Relaxed structures: HfNi6Sn

In HfNi6Sn, one Sn atom in 4 was replaced by Ga, Cd or Bi. All runs used one cell of 32 atoms, in which the atoms and the lattice relaxed.

HfNi6Sn (P4/mmm), relaxed in PBEsol:
{"group": "P4/mmm", "cell": {"a": 3.683, "c": 7.333}, "sites": [["Hf", "1a", 0, 0, 0], ["Ni", "1c", 0.5, 0.5, 0], ["Ni", "1d", 0.5, 0.5, 0.5], ["Ni", "4i", 0, 0.5, 0.2495], ["Sn", "1b", 0, 0, 0.5]]}

HfNi6Sn (P4/mmm), relaxed in HSE06:
{"group": "P4/mmm", "cell": {"a": 3.696, "c": 7.348}, "sites": [["Hf", "1a", 0, 0, 0], ["Ni", "1c", 0.5, 0.5, 0], ["Ni", "1d", 0.5, 0.5, 0.5], ["Ni", "4i", 0, 0.5, 0.2498], ["Sn", "1b", 0, 0, 0.5]]}

Ga substituting for Sn in HfNi6Sn (P4/mmm), 1 in 4, relaxed in r2SCAN:
{"group": "I4/mmm", "cell": {"a": 7.368, "c": 14.592}, "sites": [["Ga", "2a", 0, 0, 0], ["Hf", "4d", 0, 0.5, 0.25], ["Hf", "4e", 0, 0, 0.2502], ["Ni", "8f", 0.25, 0.25, 0.25], ["Ni", "8h", 0.245, 0.245, 0], ["Ni", "16n", 0, 0.2452, 0.1228], ["Ni", "16n", 0, 0.2505, 0.3756], ["Sn", "2b", 0, 0, 0.5], ["Sn", "4c", 0, 0.5, 0]]}

Ga substituting for Sn in HfNi6Sn (P4/mmm), 1 in 4, relaxed in PBEsol:
{"group": "I4/mmm", "cell": {"a": 7.341, "c": 14.558}, "sites": [["Ga", "2a", 0, 0, 0], ["Hf", "4d", 0, 0.5, 0.25], ["Hf", "4e", 0, 0, 0.2502], ["Ni", "8f", 0.25, 0.25, 0.25], ["Ni", "8h", 0.2451, 0.2451, 0], ["Ni", "16n", 0, 0.2453, 0.123], ["Ni", "16n", 0, 0.2505, 0.3754], ["Sn", "2b", 0, 0, 0.5], ["Sn", "4c", 0, 0.5, 0]]}

Ga substituting for Sn in HfNi6Sn (P4/mmm), 1 in 4, relaxed in HSE06:
{"group": "I4/mmm", "cell": {"a": 7.372, "c": 14.574}, "sites": [["Ga", "2a", 0, 0, 0], ["Hf", "4d", 0, 0.5, 0.25], ["Hf", "4e", 0, 0, 0.2499], ["Ni", "8f", 0.25, 0.25, 0.25], ["Ni", "8h", 0.2456, 0.2456, 0], ["Ni", "16n", 0, 0.2457, 0.1229], ["Ni", "16n", 0, 0.2504, 0.3756], ["Sn", "2b", 0, 0, 0.5], ["Sn", "4c", 0, 0.5, 0]]}

Cd substituting for Sn in HfNi6Sn (P4/mmm), 1 in 4, relaxed in r2SCAN:
{"group": "I4/mmm", "cell": {"a": 7.401, "c": 14.667}, "sites": [["Cd", "2a", 0, 0, 0], ["Hf", "4d", 0, 0.5, 0.25], ["Hf", "4e", 0, 0, 0.2489], ["Ni", "8f", 0.25, 0.25, 0.25], ["Ni", "8h", 0.2487, 0.2487, 0.5], ["Ni", "16n", 0, 0.2492, 0.3749], ["Ni", "16n", 0, 0.251, 0.1252], ["Sn", "2b", 0, 0, 0.5], ["Sn", "4c", 0, 0.5, 0]]}

Cd substituting for Sn in HfNi6Sn (P4/mmm), 1 in 4, relaxed in PBEsol:
{"group": "I4/mmm", "cell": {"a": 7.371, "c": 14.63}, "sites": [["Cd", "2a", 0, 0, 0], ["Hf", "4d", 0, 0.5, 0.25], ["Hf", "4e", 0, 0, 0.2489], ["Ni", "8f", 0.25, 0.25, 0.25], ["Ni", "8h", 0.249, 0.249, 0.5], ["Ni", "16n", 0, 0.2492, 0.3747], ["Ni", "16n", 0, 0.2508, 0.1253], ["Sn", "2b", 0, 0, 0.5], ["Sn", "4c", 0, 0.5, 0]]}

Cd substituting for Sn in HfNi6Sn (P4/mmm), 1 in 4, relaxed in HSE06:
{"group": "I4/mmm", "cell": {"a": 7.396, "c": 14.686}, "sites": [["Cd", "2a", 0, 0, 0], ["Hf", "4d", 0, 0.5, 0.25], ["Hf", "4e", 0, 0, 0.2487], ["Ni", "8f", 0.25, 0.25, 0.25], ["Ni", "8h", 0.2478, 0.2478, 0.5], ["Ni", "16n", 0, 0.249, 0.3749], ["Ni", "16n", 0, 0.2519, 0.1254], ["Sn", "2b", 0, 0, 0.5], ["Sn", "4c", 0, 0.5, 0]]}

Bi substituting for Sn in HfNi6Sn (P4/mmm), 1 in 4, relaxed in r2SCAN:
{"group": "I4/mmm", "cell": {"a": 7.415, "c": 14.767}, "sites": [["Bi", "2a", 0, 0, 0], ["Hf", "4d", 0, 0.5, 0.25], ["Hf", "4e", 0, 0, 0.2508], ["Ni", "8f", 0.25, 0.25, 0.25], ["Ni", "8h", 0.2467, 0.2467, 0.5], ["Ni", "16n", 0, 0.2499, 0.3747], ["Ni", "16n", 0, 0.2528, 0.1267], ["Sn", "2b", 0, 0, 0.5], ["Sn", "4c", 0, 0.5, 0]]}

Bi substituting for Sn in HfNi6Sn (P4/mmm), 1 in 4, relaxed in PBEsol:
{"group": "I4/mmm", "cell": {"a": 7.386, "c": 14.726}, "sites": [["Bi", "2a", 0, 0, 0], ["Hf", "4d", 0, 0.5, 0.25], ["Hf", "4e", 0, 0, 0.2507], ["Ni", "8f", 0.25, 0.25, 0.25], ["Ni", "8h", 0.2468, 0.2468, 0.5], ["Ni", "16n", 0, 0.2499, 0.3745], ["Ni", "16n", 0, 0.2527, 0.1268], ["Sn", "2b", 0, 0, 0.5], ["Sn", "4c", 0, 0.5, 0]]}

Bi substituting for Sn in HfNi6Sn (P4/mmm), 1 in 4, relaxed in HSE06:
{"group": "I4/mmm", "cell": {"a": 7.406, "c": 14.772}, "sites": [["Bi", "2a", 0, 0, 0], ["Hf", "4d", 0, 0.5, 0.25], ["Hf", "4e", 0, 0, 0.2508], ["Ni", "8f", 0.25, 0.25, 0.25], ["Ni", "8h", 0.2471, 0.2471, 0.5], ["Ni", "16n", 0, 0.25, 0.3747], ["Ni", "16n", 0, 0.2524, 0.1265], ["Sn", "2b", 0, 0, 0.5], ["Sn", "4c", 0, 0.5, 0]]}
